Relaxed point defects in TiSn7O16 (Pmmm)

Each is one defect in a periodic cell, named by the atoms that it adds and removes. Nearby atoms may have rearranged, and its site needn't be the most stable one. Unless it was free, the lattice is the bulk crystal's, which may come from another functional.

One Ti vacancy (O64Sn28Ti3, charge -4), loosely relaxed in r2SCAN+rVV10:
95
Lattice="-6.6795 -6.6863 6.3432 6.6795 -6.6863 6.3432 -6.6795 6.6863 6.3432" pbc="T T T"
O 0 -1.407 1.74
Sn -0.001 0 3.092
Sn -3.341 -3.344 3.172
Sn 3.339 -3.343 3.172
O -2.062 -0.001 3.203
Sn -3.341 3.342 3.171
O -3.353 -4.633 4.746
O 3.354 -4.632 4.746
Sn -0.001 -3.338 4.766
O -3.322 -2.038 4.766
O 0 -1.277 4.843
Sn -3.346 -0.001 4.766
O -3.321 2.037 4.766
O -4.609 -6.684 6.343
Ti -0.001 -6.687 6.343
O 1.946 -6.686 6.343
Sn -3.356 -3.361 6.343
O -1.316 -3.358 6.343
O 1.314 -3.361 6.343
Sn 3.354 -3.361 6.343
O -5.37 -3.264 6.343
Ti -6.681 -0.001 6.343
O -4.687 0.001 6.343
O -2.009 -0.002 6.344
Ti -0.001 0 6.344
O -5.37 3.259 6.344
Sn -3.356 3.359 6.343
O 0 -1.277 7.843
O 0 -7.964 7.859
Sn -3.397 -6.687 7.887
Sn 3.393 -6.687 7.888
O -0.003 -5.409 7.859
O -3.353 -4.633 7.941
O 3.353 -4.632 7.94
Sn -6.681 -3.353 7.928
Sn -0.001 -3.339 7.92
O -3.325 -2.038 7.92
O -6.68 -1.263 7.865
Sn -3.346 -0.001 7.921
O -6.682 1.262 7.865
O -3.32 2.037 7.921
Sn -6.681 3.352 7.928
O -6.682 -5.281 8.082
O -1.314 -9.901 9.484
O 1.312 -9.905 9.484
O -4.62 -6.685 9.546
O -2.039 -6.688 9.496
Sn -0.001 -6.687 9.498
O 2.036 -6.686 9.497
O -1.314 -3.465 9.484
O 1.312 -3.472 9.483
Sn -3.341 -3.343 9.515
O -7.993 -3.217 9.546
O -5.368 -3.22 9.546
O -8.718 -0.002 9.533
Sn -6.681 0 9.531
O -4.643 0.001 9.533
O -2.062 -0.004 9.484
O -7.993 3.216 9.546
O -5.368 3.215 9.546
Sn -0.001 -0.001 9.594
O 0.006 -1.407 10.948
Sn -0.002 -10.039 11.102
O -3.361 -8.724 11.109
Sn -3.336 -6.687 11.109
O -3.358 -4.649 11.109
Sn -6.681 -3.348 11.109
Sn -0.001 -3.335 11.102
O -10.035 -2.055 11.089
O -3.329 -2.055 11.09
Sn -10.076 -0.001 11.142
Sn -3.286 0 11.142
O 0 -7.949 11.165
O -6.681 -5.41 11.186
O -0.002 -5.425 11.164
O -6.679 -1.278 11.171
O -6.681 1.277 11.171
O -1.312 -9.947 12.687
O -4.673 -6.686 12.686
O -1.995 -6.688 12.687
O -1.312 -3.423 12.686
O -7.995 -3.327 12.687
O -5.366 -3.329 12.687
Sn -3.326 -3.327 12.686
O -8.628 -0.003 12.686
O -2.074 -0.002 12.687
O -6.682 -5.41 14.186
O -3.361 -8.724 14.264
Sn -3.336 -6.687 14.263
O -3.359 -4.649 14.263
Sn -6.681 -3.348 14.264
O -10.036 -2.055 14.283
O -3.328 -2.055 14.283
O -4.62 -6.684 15.826
O -6.685 -5.28 17.289

One Ti vacancy (O64Sn28Ti3, charge -3, atomic moments summing to 0.8 μB), loosely relaxed in r2SCAN+rVV10:
95
Lattice="-6.6795 -6.6863 6.3432 6.6795 -6.6863 6.3432 -6.6795 6.6863 6.3432" pbc="T T T"
O 0 -1.389 1.708
Sn -0.001 0 3.107
Sn -3.341 -3.344 3.172
Sn 3.339 -3.343 3.172
O -2.057 -0.002 3.194
Sn -3.341 3.342 3.171
O -3.355 -4.637 4.752
O 3.356 -4.636 4.752
Sn -0.001 -3.339 4.765
O -3.323 -2.038 4.762
O 0 -1.276 4.838
Sn -3.345 -0.001 4.767
O -3.321 2.036 4.762
O -4.632 -6.685 6.343
Ti -0.002 -6.687 6.343
O 1.957 -6.686 6.343
Sn -3.351 -3.352 6.343
O -1.313 -3.355 6.343
O 1.311 -3.357 6.343
Sn 3.349 -3.352 6.344
O -5.37 -3.275 6.343
Ti -6.681 -0.001 6.343
O -4.686 0.001 6.343
O -2.007 -0.002 6.343
Ti -0.001 0 6.343
O -5.369 3.271 6.343
Sn -3.351 3.35 6.343
O 0 -1.276 7.849
O -0.001 -7.963 7.858
Sn -3.379 -6.687 7.895
Sn 3.376 -6.687 7.895
O -0.003 -5.41 7.858
O -3.356 -4.636 7.934
O 3.355 -4.636 7.934
Sn -6.68 -3.345 7.926
Sn -0.001 -3.34 7.922
O -3.325 -2.038 7.924
O -6.68 -1.263 7.866
Sn -3.345 -0.001 7.919
O -6.682 1.262 7.866
O -3.322 2.037 7.924
Sn -6.68 3.344 7.926
O -6.682 -5.299 8.049
O -1.312 -9.922 9.489
O 1.31 -9.926 9.49
O -4.625 -6.686 9.537
O -2.038 -6.688 9.501
Sn -0.001 -6.687 9.5
O 2.036 -6.686 9.501
O 1.31 -3.45 9.49
O -1.312 -3.447 9.49
Sn -3.341 -3.343 9.515
O -7.991 -3.238 9.54
O -5.369 -3.239 9.54
O -8.718 -0.002 9.529
Sn -6.681 -0.001 9.53
O -4.644 0.001 9.529
O -2.057 -0.003 9.493
O -7.991 3.239 9.539
O -5.37 3.235 9.54
Sn -0.001 -0.001 9.58
O 0.005 -1.389 10.98
Sn -0.002 -10.031 11.103
O -3.36 -8.724 11.106
Sn -3.337 -6.687 11.111
O -3.357 -4.65 11.106
Sn -6.681 -3.348 11.108
Sn -0.001 -3.342 11.103
O -10.037 -2.051 11.095
O -3.326 -2.051 11.096
Sn -10.058 -0.001 11.134
Sn -3.304 0 11.135
O 0 -7.949 11.164
O -6.681 -5.411 11.181
O -0.002 -5.424 11.164
O -6.68 -1.277 11.172
O -6.682 1.276 11.171
O -1.312 -9.959 12.687
O -4.676 -6.686 12.686
O -1.996 -6.688 12.687
O -1.312 -3.412 12.687
O -7.993 -3.33 12.687
O -5.369 -3.332 12.686
Sn -3.33 -3.336 12.686
O -8.64 -0.002 12.686
O -2.051 -0.001 12.686
O -6.682 -5.411 14.192
O -3.361 -8.724 14.267
Sn -3.337 -6.687 14.263
O -3.358 -4.65 14.267
Sn -6.681 -3.348 14.265
O -10.038 -2.051 14.277
O -3.327 -2.051 14.277
O -4.625 -6.685 15.836
O -6.682 -5.298 17.321

One Sn vacancy (O64Sn27Ti4, charge -4), loosely relaxed in r2SCAN+rVV10:
95
Lattice="-6.6795 -6.6863 6.3432 6.6795 -6.6863 6.3432 -6.6795 6.6863 6.3432" pbc="T T T"
Ti 0.001 0 0.167
O 0 -1.366 1.319
Sn -3.329 -3.329 3.172
O -2.058 -0.003 3.173
Sn -3.329 3.329 3.172
O -3.343 -4.646 4.75
O 3.347 -4.646 4.75
Sn -3.261 0 4.736
Sn 0.001 -3.331 4.772
O -3.325 -2.055 4.766
O -3.322 2.054 4.766
O 0.003 -1.365 5.025
O -5.358 -3.263 6.328
Sn -3.339 -3.344 6.344
Sn 3.34 -3.344 6.344
O -4.678 0 6.316
O -5.358 3.261 6.327
Sn -3.339 3.343 6.343
O -2.001 -6.687 6.371
Ti 0.001 -6.686 6.372
O 2.002 -6.686 6.371
O -1.32 -3.424 6.359
O 1.321 -3.427 6.359
O -2.022 -0.001 6.367
O -6.68 -5.322 7.664
O 0.001 -7.968 7.855
O -0.001 -5.406 7.854
O -3.355 -4.632 7.921
O 3.357 -4.632 7.921
Sn -6.679 -3.357 7.915
Sn 0.001 -3.315 7.92
O -3.334 -2.041 7.937
O -6.679 -1.272 7.864
O 0.001 -1.29 7.916
Sn -3.342 0 7.904
O -6.68 1.271 7.864
O -3.333 2.04 7.937
Sn -6.679 3.356 7.915
Sn -3.418 -6.687 7.951
Sn 3.42 -6.686 7.952
Sn -3.349 -10.016 9.515
O -1.304 -9.976 9.515
O 1.306 -9.978 9.515
O -4.621 -6.687 9.514
O -2.001 -6.687 9.515
Sn 0 -6.687 9.515
O 2.002 -6.686 9.515
Sn -3.349 -3.357 9.515
O -1.305 -3.398 9.515
O 1.306 -3.398 9.515
O -7.974 -3.284 9.515
O -5.384 -3.285 9.515
O -8.708 -0.001 9.515
Sn -6.679 -0.001 9.515
O -4.65 0 9.515
O -2.066 0 9.515
Sn 0.001 0 9.515
O -7.974 3.287 9.515
O -5.384 3.285 9.515
Sn 0.001 -10.059 11.111
O -3.356 -8.741 11.109
Sn -3.42 -6.687 11.078
O -3.356 -4.632 11.109
Sn -6.679 -3.357 11.115
Sn 0.001 -3.315 11.111
O -10.025 -2.041 11.093
O -3.332 -2.041 11.093
O 0.001 -1.29 11.114
Sn -10.017 0 11.126
Sn -3.341 0 11.125
O 0.002 -7.968 11.175
O 0 -5.406 11.176
O -6.678 -1.272 11.166
O -6.679 1.271 11.166
O -6.678 -5.321 11.365
Ti -6.68 -6.684 12.52
O -1.32 -9.948 12.671
O -4.657 -6.685 12.711
O -2.001 -6.687 12.659
Ti -0.001 -6.686 12.658
O -1.32 -3.425 12.67
O -8 -3.262 12.703
O -5.358 -3.262 12.703
Sn -3.34 -3.344 12.687
O -11.337 0.001 12.662
O -2.022 0 12.663
Sn -3.337 -6.687 14.248
O -3.347 -8.727 14.28
O -6.68 -5.398 14.259
O -3.344 -4.646 14.281
Sn -6.679 -3.373 14.262
O -10.035 -2.055 14.264
O -3.324 -2.055 14.264
O -4.613 -6.685 15.858
O -6.679 -5.398 17.458

One Sn vacancy (O64Sn27Ti4, charge -3, atomic moments summing to 0.8 μB), loosely relaxed in r2SCAN+rVV10:
95
Lattice="-6.6795 -6.6863 6.3432 6.6795 -6.6863 6.3432 -6.6795 6.6863 6.3432" pbc="T T T"
Ti 0.001 0 0.145
O 0.001 -1.363 1.318
Sn -3.331 -3.34 3.172
Sn 3.333 -3.339 3.172
O -2.029 -0.002 3.173
O -3.343 -4.645 4.754
O 3.346 -4.645 4.753
Sn 0.001 -3.343 4.773
O -3.315 -2.049 4.757
Sn -3.279 0 4.753
O -3.313 2.048 4.757
O 0.002 -1.364 5.026
Ti 0 0 6.198
O -5.359 -3.271 6.328
Sn -3.339 -3.344 6.344
Sn 3.34 -3.343 6.343
O -4.681 0 6.322
O -5.359 3.268 6.328
Sn -3.339 3.343 6.344
O -1.998 -6.687 6.366
Ti 0.001 -6.686 6.372
O 1.999 -6.686 6.365
O -1.319 -3.416 6.359
O 1.321 -3.42 6.359
O -2.019 -0.001 6.365
O -6.68 -5.324 7.662
O 0.001 -7.965 7.859
Sn -3.402 -6.687 7.935
Sn 3.402 -6.687 7.934
O 0 -5.408 7.859
O -3.364 -4.638 7.93
O 3.368 -4.638 7.93
Sn -6.679 -3.343 7.914
Sn 0.001 -3.316 7.92
O -3.335 -2.042 7.933
O -6.679 -1.269 7.863
O 0.001 -1.287 7.911
Sn -3.342 0 7.906
O -6.68 1.268 7.864
O -3.334 2.041 7.933
Sn -6.679 3.343 7.914
O -1.304 -9.979 9.515
O 1.305 -9.98 9.515
O -4.658 -6.686 9.514
O -2.019 -6.687 9.515
Sn 0 -6.687 9.515
O 2.019 -6.686 9.515
O -1.304 -3.393 9.515
O 1.305 -3.395 9.515
Sn -10.011 -3.347 9.515
O -7.972 -3.295 9.515
O -5.386 -3.295 9.515
Sn -3.347 -3.348 9.515
O -8.709 -0.001 9.515
Sn -6.679 -0.001 9.515
O -4.649 0 9.515
O -2.064 -0.001 9.515
Sn 0.001 0 9.515
O -7.972 3.295 9.515
O -5.386 3.293 9.515
Sn 0.001 -10.057 11.11
O -3.366 -8.735 11.1
Sn -3.403 -6.687 11.094
O -3.366 -4.638 11.101
Sn -6.679 -3.343 11.116
Sn 0.001 -3.316 11.11
O -10.024 -2.042 11.097
O -3.333 -2.042 11.097
O 0.001 -1.287 11.119
Sn -10.016 0 11.124
Sn -3.341 0 11.124
O 0.002 -7.965 11.171
O 0.001 -5.408 11.171
O -6.678 -1.269 11.167
O -6.679 1.268 11.167
O -6.679 -5.323 11.369
O -1.319 -9.955 12.671
O -4.659 -6.686 12.708
O -1.998 -6.687 12.664
Ti -0.001 -6.686 12.658
O -1.319 -3.418 12.671
O -7.999 -3.269 12.702
O -5.359 -3.268 12.702
Sn -3.339 -3.344 12.686
O -11.338 0 12.664
O -2.019 -0.001 12.665
Sn -3.337 -6.687 14.249
O -3.345 -8.728 14.276
O -6.68 -5.4 14.253
O -3.344 -4.645 14.276
Sn -6.679 -3.371 14.263
O -10.045 -2.049 14.272
O -3.313 -2.049 14.273
O -4.614 -6.686 15.858
O -6.679 -5.4 17.463

One interstitial O atom (O65Sn28Ti4, charge -2), loosely relaxed in r2SCAN+rVV10:
97
Lattice="-6.6795 -6.6863 6.3432 6.6795 -6.6863 6.3432 -6.6795 6.6863 6.3432" pbc="T T T"
O 0.034 -1.28 1.548
O -1.97 0.015 3.169
O -3.327 -2.059 4.749
O -3.33 2.019 4.749
O -3.324 -4.661 4.75
O 3.396 -4.655 4.772
Sn 0.045 -3.362 4.755
O 0.036 -1.28 4.788
Sn -3.291 -0.019 4.766
Ti 0.015 -6.657 6.329
Sn -3.31 -3.36 6.342
O -1.287 -3.361 6.318
Ti 0.018 -0.073 6.326
O -4.662 0.003 6.334
O -5.36 3.327 6.318
O -1.997 -6.617 6.365
O -5.34 -3.362 6.368
O 1.318 -3.362 6.364
O -1.999 -0.105 6.362
Ti -6.66 0.038 6.357
Ti -6.665 6.618 6.352
O -6.862 -5.459 7.668
O -6.824 -1.266 7.703
O 0.021 -7.979 7.869
Sn -3.32 -6.703 7.917
Sn 3.387 -6.705 7.913
O 0.012 -5.421 7.898
O -3.331 -4.655 7.929
O 3.348 -4.668 7.931
Sn -0.046 -3.364 7.944
O -3.32 -2.058 7.921
O 0.01 -1.305 7.899
Sn -3.319 -0.012 7.913
O -6.647 1.244 7.885
O -3.285 2.033 7.908
Sn -6.634 3.327 7.927
Sn -6.607 -3.368 7.981
O -4.593 -6.93 9.513
O -2.015 -6.705 9.513
Sn 0.03 -6.725 9.514
O 2.081 -6.711 9.511
Sn -6.587 -6.503 9.509
O -5.564 -4.522 9.499
Sn -3.59 -3.352 9.513
O -1.378 -3.367 9.513
O 1.29 -3.364 9.513
Sn 3.333 -3.357 9.512
O -7.99 -3.342 9.511
O -5.502 -2.25 9.531
Sn -6.59 -0.212 9.517
O -8.654 -0.043 9.512
O -2.02 -0.007 9.51
O -4.599 0.199 9.51
Sn -10.004 3.325 9.512
O -7.951 3.323 9.512
O -5.335 3.322 9.512
Sn -6.606 -3.369 11.041
Sn 0.01 -10.046 11.134
O -3.283 -8.751 11.115
Sn -3.316 -6.705 11.109
O 0.012 -5.42 11.131
O -3.341 -4.657 11.098
Sn -0.046 -3.361 11.082
O -10.016 -2.05 11.094
O -3.299 -2.06 11.104
O 0.007 -1.304 11.123
Sn -9.974 -0.015 11.113
Sn -3.32 -0.014 11.107
O -6.646 1.244 11.138
O 0.025 -7.979 11.157
O -6.846 -1.265 11.332
O -6.849 -5.458 11.35
O -7.957 -3.358 12.65
Sn -3.311 -10.047 12.695
O -1.279 -10.037 12.717
O -4.662 -6.721 12.687
O -1.995 -6.624 12.664
Sn -9.99 -3.358 12.671
O -5.341 -3.354 12.657
Sn -3.311 -3.359 12.683
O -1.287 -3.367 12.708
O -2.001 -0.103 12.659
O -11.343 -0.031 12.681
O -4.663 -0.005 12.687
O -6.659 -5.431 14.21
Sn -6.671 -3.362 14.234
O -3.339 -8.738 14.273
Sn -3.295 -6.702 14.258
O -3.327 -4.662 14.274
O -9.961 -2.064 14.252
O -3.323 -2.059 14.276
Sn -6.656 -6.686 15.854
O -4.601 -6.692 15.857
Sn -9.982 -3.36 15.856
O -7.948 -3.36 15.856
O -5.371 -3.362 15.855
O -6.66 -5.429 17.497

One interstitial O atom (O65Sn28Ti4, charge -1, atomic moments summing to 0.9 μB), loosely relaxed in r2SCAN+rVV10:
97
Lattice="-6.6795 -6.6863 6.3432 6.6795 -6.6863 6.3432 -6.6795 6.6863 6.3432" pbc="T T T"
O 0.017 -1.29 1.533
O -2.023 -0.019 3.169
Sn -3.326 3.326 3.169
O -3.323 2.02 4.749
O -3.332 -4.663 4.752
O 3.369 -4.663 4.764
Sn 0.042 -3.358 4.759
O -3.331 -2.058 4.75
O 0.018 -1.289 4.805
Sn -3.328 -0.018 4.771
Ti -0.003 -6.679 6.337
Sn -3.298 -3.361 6.337
O -1.275 -3.357 6.319
Ti -6.682 0.007 6.346
O -4.682 -0.014 6.342
Ti -0.005 -0.048 6.334
O -5.351 3.328 6.324
O -2.004 -6.668 6.35
O -5.335 -3.361 6.365
O 1.328 -3.358 6.358
O -2.004 -0.058 6.351
O -6.813 -5.463 7.765
O -6.792 -1.259 7.78
O 0.012 -7.98 7.864
Sn -3.331 -6.701 7.913
Sn 3.351 -6.704 7.909
O 0.001 -5.425 7.879
O -3.262 -4.662 7.911
O 3.356 -4.666 7.932
Sn -0.014 -3.361 7.931
O -3.269 -2.06 7.912
O 0.001 -1.295 7.88
Sn -3.334 -0.02 7.913
O -6.662 1.258 7.872
O -3.311 2.024 7.917
Sn -6.638 3.327 7.923
Sn -6.611 -3.362 7.954
O -4.634 -6.81 9.512
O -2.031 -6.719 9.513
Sn 0.008 -6.715 9.513
O 2.05 -6.704 9.512
Sn -6.662 -6.628 9.512
O -5.405 -4.385 9.495
O -7.947 -3.359 9.513
Sn -3.438 -3.363 9.512
O -1.324 -3.363 9.512
O 1.306 -3.362 9.512
O -5.387 -2.366 9.528
Sn -6.669 -0.073 9.514
O -8.707 -0.01 9.512
O -2.034 0.001 9.511
Sn 0.005 -0.005 9.512
O -4.638 0.076 9.512
Sn -10.001 3.325 9.512
O -7.952 3.324 9.512
O -5.345 3.324 9.513
Sn 0.016 -10.048 11.125
O -3.308 -8.747 11.106
Sn -3.331 -6.702 11.111
O 0.002 -5.426 11.147
O -3.274 -4.662 11.113
Sn -6.61 -3.361 11.071
Sn -0.014 -3.36 11.093
O -10.004 -2.054 11.092
O -3.258 -2.06 11.113
O 0.002 -1.296 11.144
Sn -10.012 -0.015 11.116
Sn -3.333 -0.021 11.111
O 0.014 -7.98 11.163
O -6.8 -1.256 11.248
O -6.662 1.26 11.153
O -6.801 -5.459 11.256
Sn -3.309 -10.048 12.692
O -1.276 -10.042 12.707
O -4.683 -6.709 12.68
O -2.003 -6.669 12.675
Sn -9.989 -3.361 12.676
O -7.956 -3.357 12.661
O -5.335 -3.358 12.661
Sn -3.298 -3.36 12.687
O -1.275 -3.361 12.705
O -2.006 -0.059 12.672
O -11.363 -0.02 12.689
O -4.683 -0.015 12.681
Ti -0.006 -0.048 12.69
O -6.668 -5.429 14.204
Sn -6.664 -3.361 14.243
O -3.324 -8.74 14.275
Sn -3.332 -6.702 14.252
O -3.333 -4.663 14.272
O -9.989 -2.061 14.262
O -3.331 -2.058 14.274
O -4.632 -6.701 15.856
Sn -9.988 -3.363 15.855
O -7.952 -3.361 15.856
O -5.37 -3.361 15.856
O -6.668 -5.429 17.506

One interstitial Ti atom (O64Sn28Ti5, charge +4), loosely relaxed in r2SCAN+rVV10:
97
Lattice="-6.6795 -6.6863 6.3432 6.6795 -6.6863 6.3432 -6.6795 6.6863 6.3432" pbc="T T T"
O -0.053 -1.312 1.629
O -1.976 0.093 3.142
O -3.278 -2.018 4.677
O 3.341 -4.662 4.781
Sn 0.053 -3.355 4.756
O 0.013 -1.287 4.813
Sn -3.283 0.039 4.768
O -3.383 2.044 4.776
O -3.594 -4.68 4.956
O -1.959 -6.68 6.342
Ti -5.16 -5.105 6.34
O -1.237 -3.405 6.342
O 1.334 -3.296 6.341
O -5.35 -3.197 6.341
Sn -3.165 -3.08 6.342
O -4.644 -0.075 6.341
O -1.963 -0.065 6.341
Ti -6.635 0.039 6.342
Sn -3.349 3.347 6.342
O -5.398 3.459 6.341
O -6.451 -5.418 7.697
O -3.593 -4.678 7.729
O 0.069 -5.419 7.835
O -6.631 1.273 7.838
O -0.007 -7.961 7.885
O 3.34 -4.662 7.902
Sn 0.054 -3.355 7.927
O 0.012 -1.287 7.869
O -6.693 -1.216 7.884
Sn -3.284 0.038 7.915
O -3.384 2.044 7.908
Sn -6.695 3.281 7.94
Sn -3.175 -6.768 7.963
Sn 3.313 -6.694 7.952
Sn -6.785 -3.197 7.98
O -3.278 -2.018 8.007
O 1.271 -10.051 9.546
O -4.586 -6.685 9.483
O 2.065 -6.682 9.547
O -1.975 -6.579 9.547
Sn 0.052 -6.643 9.497
O -1.319 -3.466 9.468
O -7.99 -3.447 9.547
O -5.409 -3.363 9.481
Sn -3.368 -3.39 9.522
Sn 3.328 -3.388 9.508
O 1.298 -3.335 9.529
Sn -6.627 0.043 9.529
O -4.614 0.004 9.479
O -8.655 0.107 9.479
O -1.976 0.094 9.541
Sn -3.352 3.299 9.518
O -5.382 3.352 9.498
Sn -6.621 -6.66 9.557
O -7.999 3.22 9.557
Sn -0.108 -9.881 11.045
O -3.241 -8.737 11.079
O -0.013 -7.901 11.143
Sn -3.311 -6.693 11.127
O -3.346 -4.649 11.117
Sn -6.672 -3.351 11.129
Sn -0.017 -3.405 11.087
O -9.964 -2.071 11.077
O -3.316 -2.037 11.069
O -6.687 -1.275 11.141
O -0.054 -1.312 11.054
Sn -9.854 -0.083 11.064
Sn -3.367 -0.008 11.074
O -6.621 -5.416 11.184
O 0.049 -5.413 11.189
O -6.61 1.267 11.191
O -1.275 -10.075 12.685
Sn -3.336 -10.018 12.685
Ti -6.628 -6.73 12.684
O -4.657 -6.75 12.684
O -1.959 -6.668 12.685
O -7.99 -3.363 12.685
O -5.361 -3.3 12.685
Sn -3.343 -3.312 12.685
O -1.293 -3.163 12.686
Ti -0.263 -0.488 12.685
O -11.317 -0.192 12.685
O -4.649 -0.061 12.684
Ti -6.6 -0.031 12.685
O -2.006 -0.022 12.685
Sn -3.313 -6.693 14.242
O -6.622 -5.417 14.185
Sn -6.672 -3.351 14.241
O -3.243 -8.738 14.291
O -3.348 -4.649 14.254
O -9.965 -2.07 14.293
O -3.318 -2.038 14.301
Sn -6.621 -6.661 15.811
O -7.991 -3.448 15.822
O -4.586 -6.686 15.888
Sn -3.368 -3.389 15.85
O -6.451 -5.418 17.673

One interstitial Ti atom (O64Sn28Ti5, charge +3, atomic moments summing to 0.9 μB), loosely relaxed in r2SCAN+rVV10:
97
Lattice="-6.6795 -6.6863 6.3432 6.6795 -6.6863 6.3432 -6.6795 6.6863 6.3432" pbc="T T T"
O -0.056 -1.305 1.627
O -1.977 0.089 3.154
O -3.279 -2.027 4.688
O 3.332 -4.663 4.776
Sn 0.041 -3.347 4.759
O 0.011 -1.279 4.813
Sn -3.285 0.027 4.766
O -3.389 2.037 4.775
O -3.588 -4.692 4.934
O -1.935 -6.669 6.342
Ti -5.186 -5.158 6.342
O -1.256 -3.394 6.342
O 1.327 -3.293 6.341
O -5.372 -3.207 6.341
Sn -3.203 -3.121 6.342
O -4.644 -0.079 6.342
O -1.965 -0.05 6.341
Ti -6.635 0.041 6.342
Sn -3.353 3.342 6.341
O -5.399 3.457 6.341
O -3.589 -4.692 7.748
O -6.491 -5.369 7.773
O 0.07 -5.411 7.84
O -6.622 1.28 7.84
O -0.009 -7.955 7.881
Sn 3.348 -6.7 7.936
O 3.331 -4.663 7.907
Sn 0.041 -3.347 7.924
O 0.01 -1.28 7.87
O -6.691 -1.217 7.884
Sn -3.285 0.027 7.918
O -3.389 2.037 7.907
Sn -6.703 3.303 7.937
Sn -3.164 -6.776 7.955
Sn -6.782 -3.208 7.977
O -3.279 -2.028 7.995
O 1.273 -10.018 9.532
Sn -6.618 -6.654 9.546
O -4.578 -6.695 9.481
O 2.078 -6.691 9.531
O -1.969 -6.59 9.548
Sn 0.063 -6.641 9.5
O -1.324 -3.47 9.469
Sn -3.371 -3.395 9.515
Sn 3.323 -3.392 9.508
O -5.407 -3.332 9.494
O 1.292 -3.335 9.526
Sn -6.617 0.045 9.527
O -4.602 -0.005 9.495
O -8.649 0.097 9.479
O -1.977 0.09 9.529
Sn -3.357 3.294 9.519
O -5.387 3.352 9.5
O -7.994 -3.425 9.55
O -8.003 3.218 9.557
Sn -0.102 -9.895 11.05
O -3.257 -8.74 11.079
O -0.01 -7.903 11.143
Sn -3.312 -6.698 11.126
O -3.361 -4.657 11.112
Sn -0.024 -3.383 11.089
Sn -6.675 -3.344 11.128
O -9.952 -2.079 11.075
O -3.309 -2.049 11.07
O -6.688 -1.268 11.145
O -0.057 -1.305 11.057
Sn -9.844 -0.089 11.072
Sn -3.331 -0.014 11.09
O -6.619 -5.412 11.182
O 0.059 -5.406 11.186
O -6.608 1.275 11.186
O -1.291 -10.058 12.685
Sn -3.34 -10.025 12.685
Ti -6.629 -6.722 12.685
O -4.659 -6.75 12.685
O -1.961 -6.671 12.685
O -7.992 -3.365 12.685
O -5.363 -3.295 12.685
Sn -3.343 -3.322 12.685
O -1.305 -3.254 12.685
Ti -0.173 -0.378 12.685
O -11.27 -0.246 12.685
O -4.647 -0.06 12.685
Ti -6.586 -0.021 12.685
O -2.006 -0.011 12.685
Sn -3.313 -6.698 14.244
O -6.619 -5.412 14.188
Sn -6.675 -3.345 14.241
O -3.257 -8.74 14.29
O -3.362 -4.657 14.258
O -9.953 -2.079 14.294
O -3.309 -2.049 14.3
Sn -6.618 -6.655 15.824
O -7.994 -3.425 15.819
O -4.578 -6.697 15.889
Sn -3.371 -3.395 15.855
O -6.49 -5.369 17.597

One interstitial Sn atom (O64Sn29Ti4, charge +4), loosely relaxed in r2SCAN+rVV10:
97
Lattice="-6.6795 -6.6863 6.3432 6.6795 -6.6863 6.3432 -6.6795 6.6863 6.3432" pbc="T T T"
O -0.072 -1.3 1.617
O -1.99 0.103 3.14
O -3.302 -1.992 4.641
O 3.335 -4.657 4.789
Sn 0.052 -3.34 4.751
O 0.021 -1.272 4.796
Sn -3.292 0.056 4.761
O -3.384 2.049 4.784
O -3.514 -4.652 4.951
Sn -5.064 -5.061 6.339
O -1.227 -3.366 6.343
O 1.326 -3.286 6.342
O -5.367 -3.112 6.343
Sn -3.124 -2.95 6.343
O -4.648 -0.08 6.342
O -1.987 -0.143 6.342
Ti -6.649 0.039 6.343
Sn -3.358 3.354 6.342
O -5.405 3.456 6.343
O -6.55 -5.395 7.726
O -3.516 -4.65 7.732
O 0.055 -5.405 7.838
O -6.643 1.283 7.83
O -0.009 -7.951 7.891
O 3.334 -4.657 7.896
Sn 0.053 -3.34 7.933
O 0.02 -1.272 7.89
O -6.703 -1.209 7.893
Sn -3.292 0.056 7.924
O -3.384 2.049 7.9
Sn -6.708 3.295 7.935
Sn -3.148 -6.798 7.967
Sn 3.296 -6.69 7.955
Sn -6.823 -3.19 7.986
O -3.302 -1.991 8.045
O -4.585 -6.652 9.464
O 2.054 -6.652 9.547
Sn -6.629 -6.634 9.543
Sn 0.047 -6.631 9.502
O -1.326 -3.452 9.473
O -5.42 -3.38 9.475
Sn -3.376 -3.392 9.526
Sn 3.315 -3.397 9.505
O 1.289 -3.336 9.539
O -4.626 0.036 9.481
O -8.657 0.111 9.469
Sn -6.633 0.055 9.526
O -1.99 0.104 9.545
O -5.39 3.349 9.489
Sn -3.365 3.289 9.523
O 1.26 -10.066 9.553
O -1.978 -6.575 9.558
O -8.008 -3.428 9.561
O -8.006 3.234 9.555
Sn -0.144 -9.877 11.041
O -3.27 -8.73 11.07
O -0.023 -7.895 11.136
Sn -3.326 -6.687 11.128
O -3.355 -4.646 11.123
Sn -0.029 -3.391 11.093
Sn -6.68 -3.343 11.131
O -9.964 -2.085 11.068
O -3.343 -2.035 11.067
O -6.688 -1.265 11.137
O -0.072 -1.299 11.069
Sn -9.826 -0.111 11.061
Sn -3.382 -0.003 11.073
O -6.648 -5.411 11.195
O 0.037 -5.403 11.197
O -6.624 1.282 11.19
Sn -3.35 -10.002 12.685
O -1.302 -10.029 12.685
Ti -6.628 -6.731 12.686
O -4.672 -6.746 12.685
O -1.972 -6.674 12.685
O -7.998 -3.344 12.685
O -5.369 -3.295 12.685
Sn -3.354 -3.304 12.686
O -1.31 -3.16 12.686
Ti -0.302 -0.447 12.687
O -11.277 -0.272 12.686
O -4.664 -0.051 12.685
O -8.622 -0.003 12.686
Ti -6.599 -0.017 12.685
O -2.049 -0.043 12.686
Sn -3.326 -6.688 14.242
O -6.649 -5.411 14.176
O -3.356 -4.646 14.248
Sn -6.679 -3.343 14.24
O -3.271 -8.73 14.301
O -9.965 -2.085 14.303
O -3.343 -2.035 14.304
Sn -6.629 -6.633 15.83
O -8.008 -3.426 15.808
Sn -3.376 -3.392 15.845
O -4.585 -6.654 15.907
O -6.55 -5.393 17.642
